Relaxed surfaces of BeTe (F-43m)

Miller indices refer to the conventional cell with roughly a = 5.7 Å. A slab's termination, or an adsorbate's site, needn't be the most stable one. Unless it was free, the lattice is the bulk crystal's, which may come from another functional.

A (110) slab (5 Be and 5 Te atoms), relaxed in r2SCAN:
10
Lattice="4.0016 0 0 0 5.6591 0 0 0 22.2632" pbc="T T F"
Te 2.001 1.415 6.992
Be 0 0.297 7.608
Be 2.001 2.722 9.077
Te 0 4.138 9.135
Te 2.001 1.337 11.132
Be 0 5.569 11.132
Te 0 4.138 13.128
Be 2.001 2.722 13.186
Be 0 0.297 14.655
Te 2.001 1.415 15.272

A (110) slab with H added as an adsorbate (10 Be, 1 H and 10 Te atoms, net moment 0.8 μB), relaxed in r2SCAN with the first 12 atoms held:
21
Lattice="4.0016 5.6591 0 -4.0016 5.6591 0 0 0 22.2632" pbc="T T F"
Te -2.001 7.074 5.742
Te 2.001 7.074 5.742
Be 0 0.297 6.358
Be 0 5.956 6.358
Be -2.001 8.381 7.827
Be 2.001 8.381 7.827
Te 0 4.138 7.885
Te 0 9.797 7.885
Be 0 5.569 9.882
Te -2.001 6.996 9.882
Te 2.001 6.996 9.882
Be 0 11.228 9.882
Te 0 4.118 11.862
Te 0 9.83 11.854
Be -1.977 8.364 11.96
Be 1.978 8.366 11.957
Be -0.004 5.919 13.433
Te -2.024 6.992 13.935
Te 2.034 6.97 13.915
Be 0.016 11.155 13.999
H 0.023 10.173 14.945

A (110) slab with H added as an adsorbate (10 Be, 1 H and 10 Te atoms), relaxed in r2SCAN with the first 12 atoms held:
21
Lattice="4.0016 5.6591 0 -4.0016 5.6591 0 0 0 22.2632" pbc="T T F"
Te -2.001 7.074 5.742
Te 2.001 7.074 5.742
Be 0 0.297 6.358
Be 0 5.956 6.358
Be -2.001 8.381 7.827
Be 2.001 8.381 7.827
Te 0 4.138 7.885
Te 0 9.797 7.885
Be 0 5.569 9.882
Te -2.001 6.996 9.882
Te 2.001 6.996 9.882
Be 0 11.228 9.882
H -1.97 4.094 11.894
Te 0.198 4.178 11.898
Be 1.961 8.317 11.949
Te -0.193 9.825 11.894
Be -2.005 8.198 11.987
Be -0.056 0.353 13.4
Be 0.06 6.022 13.405
Te -2.002 6.977 14.072
Te 2.005 7.185 14.087

A (110) slab with H added as an adsorbate (10 Be, 1 H and 10 Te atoms, net moment 1 μB), relaxed in r2SCAN with the first 12 atoms held:
21
Lattice="4.0016 5.6591 0 -4.0016 5.6591 0 0 0 22.2632" pbc="T T F"
Te -2.001 7.074 5.742
Te 2.001 7.074 5.742
Be 0 0.297 6.358
Be 0 5.956 6.358
Be -2.001 8.381 7.827
Be 2.001 8.381 7.827
Te 0 4.138 7.885
Te 0 9.797 7.885
Be 0 5.569 9.882
Te -2.001 6.996 9.882
Te 2.001 6.996 9.882
Be 0 11.228 9.882
Te 0.001 9.743 11.837
Te 0.002 4.142 11.883
Be -2.02 8.359 11.951
Be 2.023 8.359 11.953
Be 0.002 5.952 13.44
Be -0.003 0.147 13.69
Te -2.003 7.071 14.007
Te 2.003 7.077 14.012
H -0.024 10.108 14.178
